Relaxed structures from a DFT study of these cases:
- Mo(C6H6)2 adsorbed on a full inhibitor layer of butanethiol (bound by BuSH → C4H9S* + ½ H2; 5.6 per nm²) on bare TiN(100)
- the reaction [C4H9S]* + Mo(C6H6)2 → [C4H9S]Mo(C6H6)* + C6H6 at a full inhibitor layer of butanethiol (bound by BuSH → C4H9S* + ½ H2; 5.6 per nm²) on bare TiN(100)
- the reaction Mo(C6H6)2 → C12H11Mo* + H* (by C-H scission, on the surface's metal atoms) at a full inhibitor layer of butanethiol (bound by BuSH → C4H9S* + ½ H2; 5.6 per nm²) on bare TiN(100)
- Mo(C6H6)2 adsorbed on a full inhibitor layer of butanethiol (bound by BuSH → C4H9S* + ½ H2; 5.6 per nm²), less one molecule per cell, on bare TiN(100)
- the reaction [C4H9S]* + Mo(C6H6)2 → [C4H9S]Mo(C6H6)* + C6H6 at a full inhibitor layer of butanethiol (bound by BuSH → C4H9S* + ½ H2; 5.6 per nm²), less one molecule per cell, on bare TiN(100)
- the reaction Mo(C6H6)2 → C12H11Mo* + H* (by C-H scission, on the surface's metal atoms) at a full inhibitor layer of butanethiol (bound by BuSH → C4H9S* + ½ H2; 5.6 per nm²), less one molecule per cell, on bare TiN(100)

They can include metastable forms and reference structures, such as a clean host or a free molecule. Learned potentials proposed many of the starting structures, and made any amorphous part.

A slab (C52H102MoN80S10Ti80), relaxed in r2SCAN+rVV10 with the first 80 atoms held:
325
Lattice="13.3585 0 0 0 13.3585 0 0 0 32.5" pbc="T T F"
N 0 0 6
N 6.679 0 6
Ti 4.676 0.668 6
Ti 11.355 0.668 6
N 2.672 1.336 6
N 9.351 1.336 6
Ti 0.668 2.004 6
Ti 7.347 2.004 6
N 5.343 2.672 6
N 12.023 2.672 6
Ti 3.34 3.34 6
Ti 10.019 3.34 6
N 1.336 4.008 6
N 8.015 4.008 6
Ti 6.011 4.676 6
Ti 12.691 4.676 6
N 4.008 5.343 6
N 10.687 5.343 6
Ti 2.004 6.011 6
Ti 8.683 6.011 6
N 0 6.679 6
N 6.679 6.679 6
Ti 4.676 7.347 6
Ti 11.355 7.347 6
N 2.672 8.015 6
N 9.351 8.015 6
Ti 0.668 8.683 6
Ti 7.347 8.683 6
N 5.343 9.351 6
N 12.023 9.351 6
Ti 3.34 10.019 6
Ti 10.019 10.019 6
N 1.336 10.687 6
N 8.015 10.687 6
Ti 6.011 11.355 6
Ti 12.691 11.355 6
N 4.008 12.023 6
N 10.687 12.023 6
Ti 2.004 12.691 6
Ti 8.683 12.691 6
Ti 0 0 8.112
Ti 6.679 0 8.112
N 4.676 0.668 8.112
N 11.355 0.668 8.112
Ti 2.672 1.336 8.112
Ti 9.351 1.336 8.112
N 0.668 2.004 8.112
N 7.347 2.004 8.112
Ti 5.343 2.672 8.112
Ti 12.023 2.672 8.112
N 3.34 3.34 8.112
N 10.019 3.34 8.112
Ti 1.336 4.008 8.112
Ti 8.015 4.008 8.112
N 6.011 4.676 8.112
N 12.691 4.676 8.112
Ti 4.008 5.343 8.112
Ti 10.687 5.343 8.112
N 2.004 6.011 8.112
N 8.683 6.011 8.112
Ti 0 6.679 8.112
Ti 6.679 6.679 8.112
N 4.676 7.347 8.112
N 11.355 7.347 8.112
Ti 2.672 8.015 8.112
Ti 9.351 8.015 8.112
N 0.668 8.683 8.112
N 7.347 8.683 8.112
Ti 5.343 9.351 8.112
Ti 12.023 9.351 8.112
N 3.34 10.019 8.112
N 10.019 10.019 8.112
Ti 1.336 10.687 8.112
Ti 8.015 10.687 8.112
N 6.011 11.355 8.112
N 12.691 11.355 8.112
Ti 4.008 12.023 8.112
Ti 10.687 12.023 8.112
N 2.004 12.691 8.112
N 8.683 12.691 8.112
Ti 4.662 0.661 10.235
Ti 11.366 0.674 10.224
Ti 0.655 1.997 10.235
Ti 7.359 2.009 10.223
Ti 3.351 3.345 10.223
Ti 10.006 3.333 10.235
Ti 5.999 4.669 10.235
Ti 12.702 4.681 10.223
Ti 1.991 6.004 10.235
Ti 8.695 6.017 10.224
Ti 11.342 7.34 10.235
Ti 4.687 7.353 10.223
Ti 0.679 8.689 10.223
Ti 7.334 8.676 10.235
Ti 3.327 10.012 10.235
Ti 10.03 10.024 10.223
Ti 12.677 11.348 10.235
Ti 6.023 11.36 10.223
Ti 2.015 12.696 10.223
Ti 8.67 12.684 10.235
N 6.673 0.008 10.266
N 2.666 1.344 10.266
N 9.355 1.326 10.268
N 5.347 2.662 10.268
N 12.017 2.68 10.266
N 1.34 3.998 10.268
N 8.009 4.016 10.266
N 10.691 5.334 10.269
N 4.002 5.352 10.265
N 6.683 6.669 10.269
N 13.352 6.688 10.266
N 2.676 8.005 10.268
N 9.345 8.023 10.266
N 12.026 9.341 10.269
N 5.338 9.359 10.266
N 1.33 10.695 10.266
N 8.019 10.677 10.269
N 4.011 12.013 10.269
N 10.681 12.031 10.266
N 0.004 13.349 10.268
N 4.608 0.636 12.292
N 11.413 0.698 12.259
N 0.601 1.972 12.293
N 7.405 2.034 12.259
N 9.952 3.308 12.293
N 3.398 3.37 12.257
N 5.944 4.644 12.293
N 12.749 4.705 12.258
N 1.937 5.98 12.293
N 8.741 6.041 12.259
N 11.288 7.316 12.294
N 4.734 7.377 12.257
N 0.726 8.713 12.258
N 7.281 8.652 12.294
N 3.272 9.987 12.293
N 10.077 10.049 12.259
N 12.623 11.323 12.292
N 6.07 11.385 12.257
N 2.062 12.72 12.259
N 8.615 12.659 12.292
Ti 6.67 0.023 12.374
Ti 9.365 1.314 12.37
Ti 2.663 1.358 12.373
Ti 5.358 2.649 12.37
Ti 12.014 2.695 12.374
Ti 1.35 3.985 12.369
Ti 8.006 4.031 12.374
Ti 10.701 5.321 12.37
Ti 3.999 5.366 12.373
Ti 6.694 6.656 12.37
Ti 13.35 6.702 12.374
Ti 2.686 7.992 12.369
Ti 9.342 8.038 12.375
Ti 12.037 9.328 12.37
Ti 5.335 9.374 12.374
Ti 1.327 10.71 12.374
Ti 8.03 10.663 12.37
Ti 4.022 11.999 12.37
Ti 10.677 12.046 12.374
Ti 0.014 13.336 12.37
S 10.266 0.083 14.515
S 6.263 1.416 14.516
S 2.261 2.75 14.514
S 11.612 4.089 14.518
S 7.602 5.422 14.518
S 3.599 6.757 14.513
S 12.95 8.097 14.517
S 8.942 9.429 14.52
S 4.934 10.762 14.514
S 0.917 12.102 14.516
H 2.752 9.943 15.148
H 4.081 0.602 15.161
H 0.079 1.942 15.163
H 9.429 3.28 15.169
H 5.421 4.608 15.166
H 1.418 5.943 15.159
H 10.77 7.287 15.176
H 6.763 8.612 15.172
H 12.088 11.294 15.152
H 8.081 12.63 15.155
C 5.036 0.744 15.679
C 1.035 2.082 15.68
C 10.386 3.421 15.685
C 6.376 4.751 15.683
C 2.374 6.085 15.677
C 11.728 7.429 15.689
C 7.719 8.758 15.688
C 3.703 10.09 15.673
C 13.04 11.438 15.675
C 9.034 12.774 15.676
H 1.388 1.092 15.978
H 10.74 2.432 15.984
H 6.731 3.762 15.982
H 2.73 5.096 15.973
H 12.084 6.441 15.988
H 8.077 7.771 15.989
H 4.059 9.103 15.977
H 0.034 10.452 15.983
H 9.389 11.786 15.978
H 5.391 13.113 15.976
H 8.435 1.282 16.549
H 3.114 11.963 16.536
H 12.451 13.314 16.53
H 4.448 2.61 16.561
H 0.454 3.951 16.557
H 9.803 5.291 16.562
H 5.789 6.619 16.561
H 1.779 7.947 16.562
H 11.143 9.298 16.567
H 7.133 10.628 16.562
C 8.864 0.331 16.879
C 4.869 1.653 16.887
C 0.874 2.995 16.885
C 10.224 4.335 16.89
C 6.21 5.663 16.889
C 2.209 6.994 16.885
C 11.571 8.345 16.894
C 7.551 9.672 16.893
C 3.524 11.006 16.873
C 12.869 12.362 16.872
H 9.852 0.557 17.296
H 5.858 1.87 17.31
H 1.864 3.211 17.304
H 11.213 4.551 17.31
H 7.198 5.881 17.311
H 3.198 7.218 17.301
H 12.563 8.568 17.305
H 8.539 9.888 17.318
H 4.507 11.218 17.311
H 0.497 12.582 17.296
H 2.996 0.828 17.544
H 5.674 8.852 17.547
H 1.638 10.185 17.496
H 10.995 11.535 17.532
H 12.361 2.174 17.551
H 8.351 3.513 17.557
H 4.336 4.839 17.55
H 0.346 6.153 17.555
H 9.706 7.522 17.586
H 6.999 12.856 17.553
C 2.618 10.401 17.938
C 3.986 1.036 17.965
C 13.353 2.383 17.969
C 9.343 3.723 17.974
C 5.327 5.05 17.97
C 1.339 6.368 17.968
C 10.704 7.732 17.988
C 6.663 9.061 17.971
C 11.979 11.766 17.957
C 7.991 13.073 17.966
H 4.399 0.065 18.256
H 0.408 1.412 18.261
H 9.757 2.752 18.267
H 5.742 4.08 18.265
H 1.763 5.398 18.251
H 11.123 6.762 18.276
H 7.075 8.091 18.268
H 3.025 9.433 18.25
H 12.401 10.81 18.285
H 8.413 12.106 18.259
H 11.412 0.299 18.865
H 7.424 1.572 18.943
H 4.762 6.909 18.946
H 6.094 10.92 18.944
H 2.05 12.273 18.885
H 3.422 2.89 18.951
H 12.791 4.239 18.951
H 8.783 5.582 18.951
H 0.755 8.207 18.977
H 10.142 9.585 18.976
C 7.852 0.599 19.198
C 3.844 1.914 19.202
C 13.215 3.264 19.203
C 9.206 4.607 19.206
C 5.185 5.934 19.203
C 1.202 7.237 19.21
C 10.588 8.618 19.221
C 6.516 9.946 19.202
C 2.442 11.29 19.16
C 11.817 12.686 19.16
H 11.575 8.814 19.65
H 12.78 12.863 19.646
H 8.827 0.782 19.66
H 4.816 2.089 19.672
H 0.831 3.441 19.668
H 10.18 4.785 19.67
H 6.157 6.112 19.671
H 2.178 7.432 19.664
H 7.487 10.125 19.673
H 3.396 11.451 19.671
H 7.207 0.136 19.948
H 3.192 1.448 19.945
H 4.533 5.472 19.949
H 5.862 9.485 19.946
H 1.753 10.844 19.878
H 11.14 12.255 19.902
H 12.566 2.8 19.95
H 8.557 4.146 19.955
H 0.575 6.751 19.961
H 9.971 8.149 19.992
H 11.861 10.562 21.591
H 13.041 8.363 21.653
C 0.211 9.268 21.928
C 12.9 10.515 21.894
C 1.563 9.2 22.343
C 0.225 11.696 22.276
H 13.066 12.648 22.262
H 2.069 8.243 22.382
C 2.247 10.381 22.724
C 1.578 11.629 22.689
H 2.097 12.53 22.992
H 3.277 10.328 23.054
Mo 0.363 10.21 23.999
H 11.189 8.717 24.839
C 12.05 9.259 25.211
H 11.064 11.193 25.162
H 13.31 7.495 25.351
C 11.98 10.663 25.391
C 13.253 8.566 25.499
C 13.113 11.375 25.856
C 1.027 9.278 25.967
H 13.065 12.45 25.979
C 0.958 10.683 26.143
H 1.948 8.751 26.179
H 1.829 11.229 26.484

A slab (C52H102MoN80S10Ti80), relaxed in r2SCAN+rVV10 with the first 80 atoms held:
325
Lattice="13.3585 0 0 0 13.3585 0 0 0 32.5" pbc="T T F"
N 0 0 6
N 6.679 0 6
Ti 4.676 0.668 6
Ti 11.355 0.668 6
N 2.672 1.336 6
N 9.351 1.336 6
Ti 0.668 2.004 6
Ti 7.347 2.004 6
N 5.343 2.672 6
N 12.023 2.672 6
Ti 3.34 3.34 6
Ti 10.019 3.34 6
N 1.336 4.008 6
N 8.015 4.008 6
Ti 6.011 4.676 6
Ti 12.691 4.676 6
N 4.008 5.343 6
N 10.687 5.343 6
Ti 2.004 6.011 6
Ti 8.683 6.011 6
N 0 6.679 6
N 6.679 6.679 6
Ti 4.676 7.347 6
Ti 11.355 7.347 6
N 2.672 8.015 6
N 9.351 8.015 6
Ti 0.668 8.683 6
Ti 7.347 8.683 6
N 5.343 9.351 6
N 12.023 9.351 6
Ti 3.34 10.019 6
Ti 10.019 10.019 6
N 1.336 10.687 6
N 8.015 10.687 6
Ti 6.011 11.355 6
Ti 12.691 11.355 6
N 4.008 12.023 6
N 10.687 12.023 6
Ti 2.004 12.691 6
Ti 8.683 12.691 6
Ti 0 0 8.112
Ti 6.679 0 8.112
N 4.676 0.668 8.112
N 11.355 0.668 8.112
Ti 2.672 1.336 8.112
Ti 9.351 1.336 8.112
N 0.668 2.004 8.112
N 7.347 2.004 8.112
Ti 5.343 2.672 8.112
Ti 12.023 2.672 8.112
N 3.34 3.34 8.112
N 10.019 3.34 8.112
Ti 1.336 4.008 8.112
Ti 8.015 4.008 8.112
N 6.011 4.676 8.112
N 12.691 4.676 8.112
Ti 4.008 5.343 8.112
Ti 10.687 5.343 8.112
N 2.004 6.011 8.112
N 8.683 6.011 8.112
Ti 0 6.679 8.112
Ti 6.679 6.679 8.112
N 4.676 7.347 8.112
N 11.355 7.347 8.112
Ti 2.672 8.015 8.112
Ti 9.351 8.015 8.112
N 0.668 8.683 8.112
N 7.347 8.683 8.112
Ti 5.343 9.351 8.112
Ti 12.023 9.351 8.112
N 3.34 10.019 8.112
N 10.019 10.019 8.112
Ti 1.336 10.687 8.112
Ti 8.015 10.687 8.112
N 6.011 11.355 8.112
N 12.691 11.355 8.112
Ti 4.008 12.023 8.112
Ti 10.687 12.023 8.112
N 2.004 12.691 8.112
N 8.683 12.691 8.112
Ti 4.662 0.66 10.236
Ti 11.365 0.674 10.224
Ti 0.654 1.997 10.235
Ti 7.357 2.01 10.224
Ti 3.351 3.346 10.224
Ti 10.005 3.333 10.234
Ti 5.998 4.669 10.235
Ti 12.702 4.681 10.224
Ti 1.991 6.005 10.235
Ti 8.695 6.016 10.223
Ti 11.342 7.34 10.234
Ti 4.687 7.352 10.223
Ti 0.68 8.689 10.223
Ti 7.335 8.675 10.234
Ti 3.327 10.011 10.236
Ti 10.031 10.024 10.221
Ti 12.678 11.348 10.235
Ti 6.022 11.36 10.223
Ti 2.015 12.695 10.225
Ti 8.669 12.684 10.235
N 6.672 0.009 10.266
N 2.665 1.344 10.266
N 9.354 1.326 10.267
N 5.346 2.662 10.268
N 12.016 2.68 10.266
N 1.34 3.998 10.269
N 8.008 4.016 10.266
N 10.691 5.334 10.268
N 4.001 5.352 10.266
N 6.683 6.669 10.268
N 13.353 6.688 10.266
N 2.676 8.005 10.269
N 9.346 8.023 10.265
N 12.027 9.341 10.268
N 5.338 9.358 10.265
N 1.33 10.695 10.267
N 8.019 10.677 10.268
N 4.011 12.012 10.27
N 10.68 12.032 10.265
N 0.003 13.349 10.268
N 4.607 0.635 12.291
N 11.412 0.698 12.261
N 0.599 1.972 12.291
N 7.403 2.034 12.262
N 9.951 3.308 12.292
N 3.397 3.37 12.26
N 5.943 4.644 12.292
N 12.749 4.706 12.259
N 1.938 5.98 12.295
N 8.742 6.041 12.258
N 11.289 7.316 12.294
N 4.734 7.376 12.259
N 0.727 8.713 12.256
N 7.283 8.651 12.296
N 3.275 9.988 12.298
N 10.077 10.05 12.251
N 12.622 11.323 12.293
N 6.07 11.384 12.255
N 2.062 12.718 12.261
N 8.613 12.659 12.289
Ti 6.669 0.027 12.373
Ti 9.363 1.315 12.369
Ti 2.662 1.356 12.372
Ti 5.354 2.651 12.371
Ti 12.013 2.695 12.372
Ti 1.35 3.985 12.37
Ti 8.005 4.03 12.373
Ti 10.701 5.322 12.37
Ti 3.999 5.369 12.376
Ti 6.695 6.657 12.371
Ti 13.351 6.703 12.374
Ti 2.686 7.994 12.371
Ti 9.345 8.037 12.373
Ti 12.038 9.329 12.369
Ti 5.338 9.367 12.375
Ti 1.327 10.711 12.376
Ti 8.028 10.662 12.367
Ti 4.026 11.993 12.368
Ti 10.676 12.048 12.371
Ti 0.012 13.335 12.37
S 10.242 0.091 14.512
S 6.238 1.428 14.52
S 2.248 2.747 14.515
S 11.602 4.094 14.515
S 7.6 5.425 14.515
S 3.596 6.765 14.524
S 12.96 8.101 14.516
S 8.982 9.427 14.51
S 4.98 10.727 14.52
S 0.91 12.107 14.518
H 4.056 0.598 15.145
H 0.058 1.939 15.139
H 8.044 12.639 15.118
H 9.413 3.298 15.16
H 5.415 4.627 15.17
H 1.413 5.953 15.161
H 10.779 7.309 15.193
H 6.831 8.606 15.25
H 2.837 9.833 15.185
H 12.093 11.269 15.151
C 5.005 0.744 15.673
C 1.009 2.075 15.666
C 10.369 3.431 15.678
C 6.374 4.759 15.683
C 2.369 6.082 15.681
C 11.746 7.433 15.695
C 7.811 8.739 15.721
C 3.766 10.081 15.711
C 13.033 11.452 15.683
C 8.988 12.792 15.654
H 1.358 1.084 15.963
H 10.715 2.439 15.974
H 6.723 3.766 15.976
H 2.719 5.085 15.959
H 12.093 6.436 15.977
H 8.181 7.746 15.988
H 0.046 10.483 16.025
H 9.339 11.809 15.972
H 5.368 13.115 15.964
H 4.17 9.149 16.115
H 3.083 12.003 16.313
H 8.336 1.294 16.504
H 0.425 3.943 16.54
H 12.404 13.343 16.477
H 4.411 2.606 16.554
H 9.79 5.3 16.56
H 5.806 6.626 16.579
H 1.801 7.935 16.608
H 11.175 9.289 16.604
H 7.232 10.578 16.661
C 8.796 0.361 16.845
C 3.511 11.119 16.791
C 4.82 1.646 16.884
C 0.836 2.985 16.872
C 10.212 4.343 16.885
C 6.224 5.665 16.896
C 2.2 6.961 16.911
C 11.617 8.336 16.912
C 7.715 9.637 16.945
C 12.815 12.401 16.852
H 9.779 0.625 17.249
H 4.472 11.424 17.224
H 5.802 1.857 17.323
H 1.821 3.195 17.305
H 11.203 4.56 17.3
H 7.217 5.874 17.311
H 12.618 8.563 17.298
H 8.727 9.891 17.282
H 0.425 12.634 17.31
H 3.183 7.145 17.359
H 10.928 11.553 17.439
H 2.928 0.836 17.524
H 12.308 2.174 17.506
H 0.301 6.143 17.49
H 1.783 10.031 17.499
H 8.342 3.521 17.561
H 4.35 4.853 17.568
H 9.778 7.495 17.644
H 6.965 12.837 17.553
H 5.937 8.752 17.763
C 13.293 2.377 17.941
C 1.282 6.319 17.946
C 2.596 10.637 17.917
C 11.884 11.815 17.907
C 7.955 13.092 17.95
C 3.912 1.048 17.958
C 9.337 3.73 17.972
C 5.348 5.046 17.979
C 10.783 7.711 18.024
C 6.954 8.987 18.093
H 0.337 1.404 18.24
H 1.674 5.331 18.206
H 4.314 0.081 18.283
H 9.752 2.758 18.261
H 5.756 4.066 18.252
H 11.216 6.742 18.296
H 7.421 8.027 18.339
H 12.305 10.869 18.267
H 8.411 12.143 18.25
H 2.119 11.507 18.374
H 3.851 8.992 18.576
H 11.183 0.329 18.756
H 7.35 1.588 18.914
H 3.399 2.954 18.87
H 12.758 4.248 18.911
H 8.788 5.588 18.958
H 4.815 6.892 18.997
H 0.767 8.152 18.997
H 10.248 9.561 19.028
C 3.342 9.864 18.993
H 6.428 10.82 19.128
C 11.631 12.747 19.085
C 7.803 0.628 19.174
C 3.76 1.965 19.166
C 13.135 3.257 19.174
C 9.209 4.611 19.208
C 5.235 5.91 19.228
C 1.118 7.14 19.218
C 10.687 8.588 19.265
C 6.904 9.86 19.34
H 4.099 10.501 19.457
H 8.776 0.839 19.627
H 12.554 12.997 19.614
H 4.719 2.108 19.673
H 0.733 3.395 19.686
H 10.186 4.785 19.667
H 6.217 6.073 19.681
H 2.068 7.232 19.748
H 11.678 8.769 19.692
H 7.911 10.066 19.712
H 2.677 9.516 19.783
H 10.95 12.289 19.808
H 7.175 0.156 19.934
H 3.052 1.561 19.894
H 12.431 2.814 19.884
H 0.397 6.676 19.896
H 8.563 4.151 19.959
H 4.593 5.442 19.978
H 10.07 8.121 20.036
H 1.592 12.956 20.029
H 6.34 9.378 20.141
H 0.036 11.01 20.292
C 1.721 12.263 20.853
C 0.837 11.165 21.005
H 3.442 13.304 21.671
C 2.77 12.462 21.784
H 12.886 1.633 21.924
C 0.995 10.275 22.094
H 0.308 9.445 22.216
H 11.275 13.097 22.164
C 12.958 0.966 22.774
C 2.924 11.573 22.876
Mo 0.795 12.395 22.917
C 12.044 13.25 22.911
C 2.034 10.481 23.034
H 1.333 1.962 23.62
H 3.713 11.738 23.6
C 0.625 1.151 23.735
H 2.143 9.811 23.877
C 12.156 12.359 24.008
H 11.468 11.528 24.102
C 0.734 0.262 24.834
C 13.179 12.546 24.97
H 1.526 0.395 25.561
H 13.272 11.858 25.802

A slab (C48H93MoN80S9Ti80), relaxed in r2SCAN+rVV10 with the first 80 atoms held:
311
Lattice="13.3585 0 0 0 13.3585 0 0 0 32.5" pbc="T T F"
N 0 0 6
N 6.679 0 6
Ti 4.676 0.668 6
Ti 11.355 0.668 6
N 2.672 1.336 6
N 9.351 1.336 6
Ti 0.668 2.004 6
Ti 7.347 2.004 6
N 5.343 2.672 6
N 12.023 2.672 6
Ti 3.34 3.34 6
Ti 10.019 3.34 6
N 1.336 4.008 6
N 8.015 4.008 6
Ti 6.011 4.676 6
Ti 12.691 4.676 6
N 4.008 5.343 6
N 10.687 5.343 6
Ti 2.004 6.011 6
Ti 8.683 6.011 6
N 0 6.679 6
N 6.679 6.679 6
Ti 4.676 7.347 6
Ti 11.355 7.347 6
N 2.672 8.015 6
N 9.351 8.015 6
Ti 0.668 8.683 6
Ti 7.347 8.683 6
N 5.343 9.351 6
N 12.023 9.351 6
Ti 3.34 10.019 6
Ti 10.019 10.019 6
N 1.336 10.687 6
N 8.015 10.687 6
Ti 6.011 11.355 6
Ti 12.691 11.355 6
N 4.008 12.023 6
N 10.687 12.023 6
Ti 2.004 12.691 6
Ti 8.683 12.691 6
Ti 0 0 8.112
Ti 6.679 0 8.112
N 4.676 0.668 8.112
N 11.355 0.668 8.112
Ti 2.672 1.336 8.112
Ti 9.351 1.336 8.112
N 0.668 2.004 8.112
N 7.347 2.004 8.112
Ti 5.343 2.672 8.112
Ti 12.023 2.672 8.112
N 3.34 3.34 8.112
N 10.019 3.34 8.112
Ti 1.336 4.008 8.112
Ti 8.015 4.008 8.112
N 6.011 4.676 8.112
N 12.691 4.676 8.112
Ti 4.008 5.343 8.112
Ti 10.687 5.343 8.112
N 2.004 6.011 8.112
N 8.683 6.011 8.112
Ti 0 6.679 8.112
Ti 6.679 6.679 8.112
N 4.676 7.347 8.112
N 11.355 7.347 8.112
Ti 2.672 8.015 8.112
Ti 9.351 8.015 8.112
N 0.668 8.683 8.112
N 7.347 8.683 8.112
Ti 5.343 9.351 8.112
Ti 12.023 9.351 8.112
N 3.34 10.019 8.112
N 10.019 10.019 8.112
Ti 1.336 10.687 8.112
Ti 8.015 10.687 8.112
N 6.011 11.355 8.112
N 12.691 11.355 8.112
Ti 4.008 12.023 8.112
Ti 10.687 12.023 8.112
N 2.004 12.691 8.112
N 8.683 12.691 8.112
Ti 4.695 0.655 10.213
Ti 11.373 0.672 10.217
N 2.678 1.336 10.234
Ti 0.652 1.997 10.207
Ti 7.362 2.022 10.24
Ti 10.022 3.321 10.246
Ti 5.997 4.661 10.244
Ti 12.7 4.686 10.221
N 10.681 5.347 10.239
Ti 1.982 6.004 10.239
Ti 8.664 6.025 10.209
Ti 4.682 7.335 10.239
Ti 11.338 7.372 10.22
Ti 0.678 8.689 10.224
Ti 7.329 8.679 10.236
Ti 3.332 10.001 10.231
Ti 10.024 10.033 10.22
Ti 12.676 11.345 10.23
Ti 6.027 11.357 10.223
Ti 2.019 12.666 10.203
Ti 8.674 12.699 10.243
N 6.685 0.012 10.268
N 9.361 1.331 10.278
N 5.342 2.666 10.274
N 12.026 2.68 10.259
Ti 3.34 3.361 10.256
N 1.329 4.001 10.273
N 8.016 4.015 10.276
N 3.994 5.346 10.28
N 6.672 6.669 10.273
N 13.344 6.692 10.264
N 2.673 7.999 10.273
N 9.337 8.032 10.261
N 5.336 9.352 10.269
N 12.025 9.351 10.264
N 1.331 10.685 10.263
N 8.019 10.684 10.268
N 4.019 12.005 10.257
N 10.683 12.036 10.267
N 0.011 13.342 10.26
N 11.443 0.693 12.247
Ti 2.691 1.334 12.212
N 0.713 1.936 12.24
Ti 10.678 5.348 12.221
N 8.725 6.056 12.239
N 2.078 12.699 12.225
N 4.624 0.621 12.253
N 7.419 2.038 12.297
N 5.943 4.641 12.312
N 12.651 4.743 12.287
N 1.909 5.981 12.296
N 11.278 7.341 12.279
N 4.724 7.372 12.277
N 0.717 8.709 12.265
N 7.278 8.654 12.296
N 3.275 9.981 12.293
N 10.075 10.058 12.254
N 12.631 11.33 12.297
N 6.071 11.384 12.26
N 8.619 12.667 12.296
Ti 6.669 0.039 12.367
Ti 9.389 1.336 12.387
Ti 5.348 2.662 12.386
Ti 12.061 2.666 12.37
N 3.325 3.327 12.444
N 10.037 3.347 12.422
Ti 1.277 3.999 12.362
Ti 8.023 4.025 12.389
Ti 3.974 5.334 12.398
Ti 6.693 6.646 12.377
Ti 13.325 6.722 12.365
Ti 2.684 7.98 12.369
Ti 9.328 8.061 12.365
Ti 12.033 9.337 12.373
Ti 5.335 9.368 12.378
Ti 1.331 10.708 12.368
Ti 8.024 10.68 12.373
Ti 4.032 11.979 12.355
Ti 10.681 12.054 12.374
Ti 0.034 13.318 12.363
S 10.282 0.122 14.493
S 6.08 1.466 14.542
S 13.313 2.991 14.527
S 7.686 5.422 14.544
S 3.587 6.686 14.537
S 8.927 9.497 14.515
S 4.917 10.786 14.526
S 0.964 12.169 14.495
S 12.918 8.152 14.55
H 3.988 0.292 14.789
H 12.037 4.979 14.925
H 1.389 5.872 15.122
H 2.732 9.951 15.132
H 10.393 3.201 15.226
H 5.545 4.57 15.24
H 10.713 7.404 15.232
H 6.745 8.703 15.186
H 12.12 11.469 15.186
H 8.061 12.794 15.189
H 3.462 2.698 15.281
C 4.62 0.891 15.458
C 12.306 4.113 15.541
C 2.335 5.99 15.663
C 11.668 7.572 15.745
C 7.702 8.857 15.698
C 3.678 10.095 15.666
C 13.084 11.592 15.692
C 9.029 12.922 15.685
C 6.496 4.753 15.751
H 2.677 4.994 15.957
H 8.057 7.875 16.02
H 4.035 9.103 15.956
H 0.043 10.602 16.027
H 9.343 11.94 16.046
C 3.811 2.023 16.074
C 11.061 3.408 16.068
H 6.878 3.783 16.082
H 12.014 6.612 16.129
H 4.976 0.201 16.23
H 1.955 0.955 16.16
H 8.546 1.517 16.429
H 12.937 4.473 16.358
H 12.629 0.176 16.49
H 11.354 2.429 16.463
H 1.774 7.857 16.54
H 11.068 9.479 16.54
H 7.12 10.749 16.534
H 5.905 6.648 16.567
H 3.034 11.93 16.582
H 4.46 2.626 16.72
C 8.949 0.574 16.818
H 1.543 3.37 16.814
H 10.12 5.208 16.805
C 2.607 1.497 16.851
C 6.299 5.693 16.929
C 2.159 6.89 16.878
C 11.498 8.541 16.905
C 7.538 9.799 16.882
C 3.471 10.975 16.892
C 12.963 12.558 16.861
C 10.312 4.186 17.149
H 9.965 0.792 17.165
H 9.326 3.726 17.279
H 3.144 7.08 17.322
H 12.487 8.781 17.313
H 8.526 10.023 17.302
H 4.444 11.198 17.346
H 0.594 12.712 17.306
H 7.27 5.902 17.395
C 1.818 2.6 17.535
H 4.377 4.917 17.5
H 0.239 6.16 17.506
H 1.597 10.092 17.455
H 11.01 11.91 17.485
H 2.943 0.765 17.598
H 9.633 7.73 17.615
H 5.661 8.997 17.555
H 7.078 13.324 17.71
C 1.232 6.312 17.941
C 2.568 10.298 17.919
C 12.004 12.044 17.928
C 8.124 0.112 18.011
H 0.886 2.221 17.966
C 5.348 5.111 17.97
C 10.628 7.959 18.015
C 6.651 9.213 17.974
H 1.591 5.32 18.239
H 2.99 9.322 18.177
H 2.399 3.069 18.336
H 5.734 4.136 18.293
H 11.053 7.001 18.336
H 7.06 8.249 18.295
H 12.326 11.048 18.252
H 8.487 12.491 18.345
H 12.02 4.664 18.425
C 11.034 4.195 18.491
H 11.669 0.628 18.835
H 7.799 2.081 18.859
H 4.613 2.274 18.86
H 11.183 3.174 18.853
H 4.807 7.004 18.885
H 0.72 8.187 18.908
H 10.092 9.855 18.933
H 6.123 11.113 18.885
H 2.001 12.117 18.971
C 11.916 12.964 19.135
H 4.409 13.16 19.091
C 8.211 1.112 19.156
H 10.464 4.736 19.25
C 5.158 6.012 19.183
C 1.109 7.201 19.172
C 10.504 8.884 19.219
C 6.512 10.135 19.178
C 2.368 11.11 19.19
H 9.254 1.272 19.443
H 2.082 7.349 19.649
H 6.099 6.151 19.723
H 11.483 9.066 19.673
H 7.481 10.303 19.657
H 3.305 11.217 19.742
H 12.871 12.999 19.666
C 4.918 1.794 19.781
H 11.155 12.632 19.846
C 4.799 0.39 19.912
H 1.088 1.238 19.942
H 4.425 5.598 19.88
H 0.435 6.764 19.913
H 5.837 9.713 19.928
H 1.647 10.629 19.856
H 7.665 0.776 20.037
H 9.855 8.457 19.986
H 1.678 3.539 20.703
H 5.508 3.642 20.756
C 1.462 1.392 20.945
C 5.421 2.568 20.856
C 5.174 13.116 21.123
H 5.073 12.042 21.227
C 1.801 2.698 21.376
H 1.402 12.647 21.475
Mo 3.638 1.372 21.617
C 1.641 0.289 21.815
C 5.8 1.935 22.065
C 5.674 0.53 22.2
C 2.323 2.9 22.677
H 6.177 2.526 22.89
H 2.603 3.896 23
H 5.954 0.048 23.129
C 2.167 0.49 23.115
C 2.507 1.796 23.546
H 2.327 13.001 23.771
H 2.927 1.948 24.533
